Relaxed crystal structures

Mn7O6Br2 (P-4m2), relaxed in r2SCAN+U:
{"group": "P-4m2", "cell": {"a": 3.562, "c": 19.155}, "sites": [["Mn", "1a", 0, 0, 0], ["Mn", "2f", 0.5, 0.5, 0.1086], ["Mn", "2e", 0, 0, 0.2176], ["Mn", "2f", 0.5, 0.5, 0.3249], ["O", "2g", 0, 0.5, 0.0543], ["O", "2g", 0, 0.5, 0.8371], ["O", "2g", 0, 0.5, 0.2708], ["Br", "2g", 0, 0.5, 0.584]]}

Mn9O8Br2 (P-4m2), relaxed in r2SCAN+U:
{"group": "P-4m2", "cell": {"a": 3.531, "c": 23.667}, "sites": [["Mn", "1a", 0, 0, 0], ["Mn", "2f", 0.5, 0.5, 0.0896], ["Mn", "2e", 0, 0, 0.1791], ["Mn", "2f", 0.5, 0.5, 0.269], ["Mn", "2e", 0, 0, 0.3576], ["O", "2g", 0, 0.5, 0.0448], ["O", "2g", 0, 0.5, 0.8656], ["O", "2g", 0, 0.5, 0.2239], ["O", "2g", 0, 0.5, 0.687], ["Br", "2g", 0, 0.5, 0.4318]]}

CsMn2O4 (I-4), relaxed in r2SCAN+U:
{"group": "I-4", "cell": {"a": 5.892, "c": 8.313}, "sites": [["Cs", "2b", 0, 0, 0.5], ["Mn", "2a", 0, 0, 0], ["Mn", "2c", 0, 0.5, 0.25], ["O", "8g", 0.0563, 0.2671, 0.1329]]}
